Relaxed structures from a DFT study of AlBr2I adsorbed on Al-terminated Al3Ta(110)

They can include metastable forms and reference structures, such as a clean host or a free molecule. Learned potentials proposed many of the starting structures, and made any amorphous part.

A slab (Al67Br2ITa18), relaxed in rev-vdW-DF2 with the first 48 atoms held:
88
Lattice="10.8783 0 0 -2.7196 12.8247 0 0 0 25" pbc="T T F"
Al 1.36 2.138 6
Al 4.079 2.138 6
Al 6.799 2.138 6
Al 9.518 2.138 6
Al -1.36 6.412 6
Al 1.36 6.412 6
Al 4.079 6.412 6
Al 6.799 6.412 6
Al -1.36 10.687 6
Al 1.36 10.687 6
Al 4.079 10.687 6
Al 6.799 10.687 6
Al 0 0 7.36
Ta 2.72 0 7.36
Al 5.439 0 7.36
Ta 8.159 0 7.36
Ta 0 4.275 7.36
Al 2.72 4.275 7.36
Ta 5.439 4.275 7.36
Al 8.159 4.275 7.36
Al 0 8.55 7.36
Ta 2.72 8.55 7.36
Al 5.439 8.55 7.36
Ta 8.159 8.55 7.36
Al 1.36 2.138 8.72
Al 4.079 2.138 8.72
Al 6.799 2.138 8.72
Al 9.518 2.138 8.72
Al -1.36 6.412 8.72
Al 1.36 6.412 8.72
Al 4.079 6.412 8.72
Al 6.799 6.412 8.72
Al -1.36 10.687 8.72
Al 1.36 10.687 8.72
Al 4.079 10.687 8.72
Al 6.799 10.687 8.72
Ta 0 0 10.079
Al 2.72 0 10.079
Ta 5.439 0 10.079
Al 8.159 0 10.079
Al 0 4.275 10.079
Ta 2.72 4.275 10.079
Al 5.439 4.275 10.079
Ta 8.159 4.275 10.079
Ta 0 8.55 10.079
Al 2.72 8.55 10.079
Ta 5.439 8.55 10.079
Al 8.159 8.55 10.079
Al 1.36 2.137 11.401
Al 4.076 2.135 11.42
Al 6.802 2.134 11.418
Al 9.519 2.136 11.405
Al -1.359 6.408 11.417
Al 1.359 6.408 11.418
Al 4.08 6.417 11.396
Al 6.799 6.416 11.398
Al -1.358 10.683 11.421
Al 1.36 10.684 11.415
Al 4.079 10.688 11.412
Al 6.797 10.688 11.416
Ta 0 4.266 12.837
Ta 5.44 4.277 12.777
Ta 2.725 8.54 12.785
Ta 8.154 8.537 12.788
Ta 0.003 12.822 12.783
Ta 5.435 12.823 12.781
Al 2.733 4.288 12.979
Al 8.148 4.285 12.982
Al 5.44 8.57 12.992
Al -2.719 12.818 12.998
Al 2.719 12.821 13.007
Al 0 8.536 13.053
Al 4.105 6.423 14.02
Al 6.772 6.422 14.02
Al 4.079 10.683 14.049
Al 1.4 2.095 14.053
Al 4.094 2.135 14.06
Al 6.787 2.133 14.059
Al 9.48 2.089 14.065
Al 1.411 6.439 14.109
Al 9.472 6.44 14.107
Al -1.361 10.683 14.064
Al 1.358 10.681 14.053
Al 6.803 10.684 14.06
Al -0.006 4.335 15.516
Br 1.783 5.613 16.635
Br 9.096 5.648 16.63
I -0.062 2.005 16.873

A slab (Al67Br2ITa18), relaxed in rev-vdW-DF2 with the first 48 atoms held:
88
Lattice="10.8783 0 0 -2.7196 12.8247 0 0 0 25" pbc="T T F"
Al 1.36 2.138 6
Al 4.079 2.138 6
Al 6.799 2.138 6
Al 9.518 2.138 6
Al -1.36 6.412 6
Al 1.36 6.412 6
Al 4.079 6.412 6
Al 6.799 6.412 6
Al -1.36 10.687 6
Al 1.36 10.687 6
Al 4.079 10.687 6
Al 6.799 10.687 6
Al 0 0 7.36
Ta 2.72 0 7.36
Al 5.439 0 7.36
Ta 8.159 0 7.36
Ta 0 4.275 7.36
Al 2.72 4.275 7.36
Ta 5.439 4.275 7.36
Al 8.159 4.275 7.36
Al 0 8.55 7.36
Ta 2.72 8.55 7.36
Al 5.439 8.55 7.36
Ta 8.159 8.55 7.36
Al 1.36 2.138 8.72
Al 4.079 2.138 8.72
Al 6.799 2.138 8.72
Al 9.518 2.138 8.72
Al -1.36 6.412 8.72
Al 1.36 6.412 8.72
Al 4.079 6.412 8.72
Al 6.799 6.412 8.72
Al -1.36 10.687 8.72
Al 1.36 10.687 8.72
Al 4.079 10.687 8.72
Al 6.799 10.687 8.72
Ta 0 0 10.079
Al 2.72 0 10.079
Ta 5.439 0 10.079
Al 8.159 0 10.079
Al 0 4.275 10.079
Ta 2.72 4.275 10.079
Al 5.439 4.275 10.079
Ta 8.159 4.275 10.079
Ta 0 8.55 10.079
Al 2.72 8.55 10.079
Ta 5.439 8.55 10.079
Al 8.159 8.55 10.079
Al 1.362 2.142 11.41
Al 4.083 2.141 11.405
Al 6.798 2.135 11.428
Al 9.517 2.135 11.387
Al -1.36 6.412 11.413
Al 1.358 6.414 11.412
Al 4.077 6.414 11.415
Al 6.799 6.409 11.419
Al -1.358 10.684 11.412
Al 1.363 10.684 11.404
Al 4.079 10.689 11.429
Al 6.798 10.69 11.387
Ta 2.729 0.001 12.774
Ta -0.001 4.274 12.789
Ta 5.43 4.267 12.782
Ta 2.709 8.556 12.781
Ta 8.158 8.553 12.79
Ta 8.173 0 12.852
Al 0.03 0 12.954
Al 5.444 -0.001 13.018
Al 2.714 4.285 13.002
Al 8.15 4.269 13.02
Al -0.007 8.542 13.001
Al 5.432 8.553 13.023
Al 4.053 2.149 14.029
Al 9.571 2.155 13.995
Al 1.336 10.674 14.028
Al 6.849 10.671 13.995
Al 1.374 2.128 14.056
Al 6.759 2.189 14.143
Al 1.363 6.422 14.051
Al 4.079 6.413 14.056
Al 6.791 6.405 14.061
Al 9.515 6.409 14.056
Al 4.039 10.634 14.145
Al -1.345 10.697 14.058
Al 8.212 0 15.578
Br 6.928 1.878 16.67
Br 4.202 10.951 16.671
I 7.64 12.821 17.042

A slab (Al67Br2ITa18), relaxed in rev-vdW-DF2 with the first 48 atoms held:
88
Lattice="10.8783 0 0 -2.7196 12.8247 0 0 0 25" pbc="T T F"
Al 1.36 2.138 6
Al 4.079 2.138 6
Al 6.799 2.138 6
Al 9.518 2.138 6
Al -1.36 6.412 6
Al 1.36 6.412 6
Al 4.079 6.412 6
Al 6.799 6.412 6
Al -1.36 10.687 6
Al 1.36 10.687 6
Al 4.079 10.687 6
Al 6.799 10.687 6
Al 0 0 7.36
Ta 2.72 0 7.36
Al 5.439 0 7.36
Ta 8.159 0 7.36
Ta 0 4.275 7.36
Al 2.72 4.275 7.36
Ta 5.439 4.275 7.36
Al 8.159 4.275 7.36
Al 0 8.55 7.36
Ta 2.72 8.55 7.36
Al 5.439 8.55 7.36
Ta 8.159 8.55 7.36
Al 1.36 2.138 8.72
Al 4.079 2.138 8.72
Al 6.799 2.138 8.72
Al 9.518 2.138 8.72
Al -1.36 6.412 8.72
Al 1.36 6.412 8.72
Al 4.079 6.412 8.72
Al 6.799 6.412 8.72
Al -1.36 10.687 8.72
Al 1.36 10.687 8.72
Al 4.079 10.687 8.72
Al 6.799 10.687 8.72
Ta 0 0 10.079
Al 2.72 0 10.079
Ta 5.439 0 10.079
Al 8.159 0 10.079
Al 0 4.275 10.079
Ta 2.72 4.275 10.079
Al 5.439 4.275 10.079
Ta 8.159 4.275 10.079
Ta 0 8.55 10.079
Al 2.72 8.55 10.079
Ta 5.439 8.55 10.079
Al 8.159 8.55 10.079
Al 1.357 2.142 11.413
Al 4.081 2.139 11.417
Al 6.8 2.135 11.385
Al 9.519 2.139 11.423
Al -1.357 6.411 11.415
Al 1.361 6.411 11.412
Al 4.08 6.415 11.414
Al 6.798 6.417 11.42
Al -1.362 10.684 11.398
Al 1.358 10.682 11.401
Al 4.081 10.689 11.409
Al 6.799 10.693 11.422
Ta 8.155 0.006 12.842
Ta 0.009 4.274 12.782
Ta 5.44 4.277 12.787
Ta 2.718 8.559 12.787
Ta 8.167 8.562 12.782
Ta -0.007 12.822 12.774
Al 0.003 0.002 13.003
Al 2.726 4.28 13.004
Al 8.163 4.277 13.01
Al 0.004 8.533 12.996
Al 5.442 8.562 13.044
Al 2.698 12.804 12.96
Al 1.379 2.15 14.044
Al 6.747 2.155 13.991
Al 1.359 6.411 14.05
Al -1.328 10.677 14.018
Al 1.342 10.687 14.038
Al 4.065 2.131 14.059
Al 9.557 2.199 14.126
Al -1.361 6.415 14.057
Al 4.081 6.421 14.055
Al 6.804 6.421 14.061
Al 6.844 10.641 14.123
Al 4.03 10.673 14.08
Al 5.486 12.783 15.534
Br 7.118 11.206 16.624
Br 8.953 2.015 16.701
I 3.419 11.823 16.895

A slab (Al67Br2ITa18), relaxed in rev-vdW-DF2 with the first 48 atoms held:
88
Lattice="10.8783 0 0 -2.7196 12.8247 0 0 0 25" pbc="T T F"
Al 1.36 2.138 6
Al 4.079 2.138 6
Al 6.799 2.138 6
Al 9.518 2.138 6
Al -1.36 6.412 6
Al 1.36 6.412 6
Al 4.079 6.412 6
Al 6.799 6.412 6
Al -1.36 10.687 6
Al 1.36 10.687 6
Al 4.079 10.687 6
Al 6.799 10.687 6
Al 0 0 7.36
Ta 2.72 0 7.36
Al 5.439 0 7.36
Ta 8.159 0 7.36
Ta 0 4.275 7.36
Al 2.72 4.275 7.36
Ta 5.439 4.275 7.36
Al 8.159 4.275 7.36
Al 0 8.55 7.36
Ta 2.72 8.55 7.36
Al 5.439 8.55 7.36
Ta 8.159 8.55 7.36
Al 1.36 2.138 8.72
Al 4.079 2.138 8.72
Al 6.799 2.138 8.72
Al 9.518 2.138 8.72
Al -1.36 6.412 8.72
Al 1.36 6.412 8.72
Al 4.079 6.412 8.72
Al 6.799 6.412 8.72
Al -1.36 10.687 8.72
Al 1.36 10.687 8.72
Al 4.079 10.687 8.72
Al 6.799 10.687 8.72
Ta 0 0 10.079
Al 2.72 0 10.079
Ta 5.439 0 10.079
Al 8.159 0 10.079
Al 0 4.275 10.079
Ta 2.72 4.275 10.079
Al 5.439 4.275 10.079
Ta 8.159 4.275 10.079
Ta 0 8.55 10.079
Al 2.72 8.55 10.079
Ta 5.439 8.55 10.079
Al 8.159 8.55 10.079
Al 1.361 2.136 11.423
Al 4.075 2.133 11.413
Al 6.799 2.135 11.415
Al 9.52 2.14 11.386
Al -1.359 6.41 11.408
Al 1.36 6.407 11.423
Al 4.079 6.415 11.396
Al 6.798 6.417 11.403
Al -1.359 10.687 11.42
Al 1.36 10.684 11.415
Al 4.081 10.688 11.411
Al 6.799 10.687 11.415
Ta 2.727 0.001 12.784
Ta -0.005 4.269 12.843
Ta 5.433 4.276 12.774
Ta 2.729 8.54 12.78
Ta 8.157 8.538 12.79
Ta 5.44 12.823 12.786
Al 0.005 -0.001 13.01
Al 2.722 4.274 13.004
Al 8.137 4.294 12.958
Al 0.002 8.54 13.045
Al 5.444 8.564 12.994
Al 2.724 12.819 13.004
Al 4.099 2.127 14.044
Al 9.466 2.119 13.991
Al 4.109 6.425 14.017
Al 6.78 6.412 14.04
Al 4.077 10.677 14.05
Al 1.397 2.078 14.126
Al 6.785 2.143 14.058
Al 9.473 6.424 14.076
Al 1.407 6.462 14.126
Al -1.356 10.687 14.063
Al 1.359 10.683 14.053
Al 6.805 10.682 14.057
Al 0.047 4.316 15.54
Br 1.677 5.892 16.627
Br 0.804 2.256 16.7
I 8.851 5.25 16.904

A slab (Al67Br2ITa18), relaxed in rev-vdW-DF2 with the first 48 atoms held:
88
Lattice="10.8783 0 0 -2.7196 12.8247 0 0 0 25" pbc="T T F"
Al 1.36 2.138 6
Al 4.079 2.138 6
Al 6.799 2.138 6
Al 9.518 2.138 6
Al -1.36 6.412 6
Al 1.36 6.412 6
Al 4.079 6.412 6
Al 6.799 6.412 6
Al -1.36 10.687 6
Al 1.36 10.687 6
Al 4.079 10.687 6
Al 6.799 10.687 6
Al 0 0 7.36
Ta 2.72 0 7.36
Al 5.439 0 7.36
Ta 8.159 0 7.36
Ta 0 4.275 7.36
Al 2.72 4.275 7.36
Ta 5.439 4.275 7.36
Al 8.159 4.275 7.36
Al 0 8.55 7.36
Ta 2.72 8.55 7.36
Al 5.439 8.55 7.36
Ta 8.159 8.55 7.36
Al 1.36 2.138 8.72
Al 4.079 2.138 8.72
Al 6.799 2.138 8.72
Al 9.518 2.138 8.72
Al -1.36 6.412 8.72
Al 1.36 6.412 8.72
Al 4.079 6.412 8.72
Al 6.799 6.412 8.72
Al -1.36 10.687 8.72
Al 1.36 10.687 8.72
Al 4.079 10.687 8.72
Al 6.799 10.687 8.72
Ta 0 0 10.079
Al 2.72 0 10.079
Ta 5.439 0 10.079
Al 8.159 0 10.079
Al 0 4.275 10.079
Ta 2.72 4.275 10.079
Al 5.439 4.275 10.079
Ta 8.159 4.275 10.079
Ta 0 8.55 10.079
Al 2.72 8.55 10.079
Ta 5.439 8.55 10.079
Al 8.159 8.55 10.079
Al 1.356 2.142 11.412
Al 4.08 2.139 11.417
Al 6.8 2.135 11.385
Al 9.519 2.139 11.424
Al -1.357 6.411 11.415
Al 1.361 6.411 11.412
Al 4.08 6.415 11.414
Al 6.798 6.417 11.42
Al -1.362 10.684 11.398
Al 1.358 10.682 11.402
Al 4.081 10.69 11.409
Al 6.799 10.693 11.423
Ta 8.154 0.006 12.843
Ta 0.009 4.273 12.782
Ta 5.44 4.277 12.787
Ta 2.718 8.559 12.787
Ta 8.167 8.562 12.782
Ta -0.007 12.822 12.774
Al 0.002 0.002 13.003
Al 2.726 4.28 13.004
Al 8.163 4.277 13.011
Al 0.004 8.534 12.997
Al 5.442 8.561 13.043
Al 2.698 12.805 12.96
Al 1.379 2.149 14.044
Al 6.747 2.155 13.991
Al -1.328 10.676 14.018
Al 1.342 10.687 14.039
Al 4.065 2.131 14.06
Al 9.557 2.199 14.128
Al -1.36 6.415 14.057
Al 1.359 6.411 14.05
Al 4.081 6.421 14.055
Al 6.805 6.421 14.061
Al 6.843 10.639 14.124
Al 4.03 10.673 14.076
Al 5.484 12.784 15.539
Br 7.111 11.206 16.625
Br 8.967 2.018 16.7
I 3.413 11.856 16.908
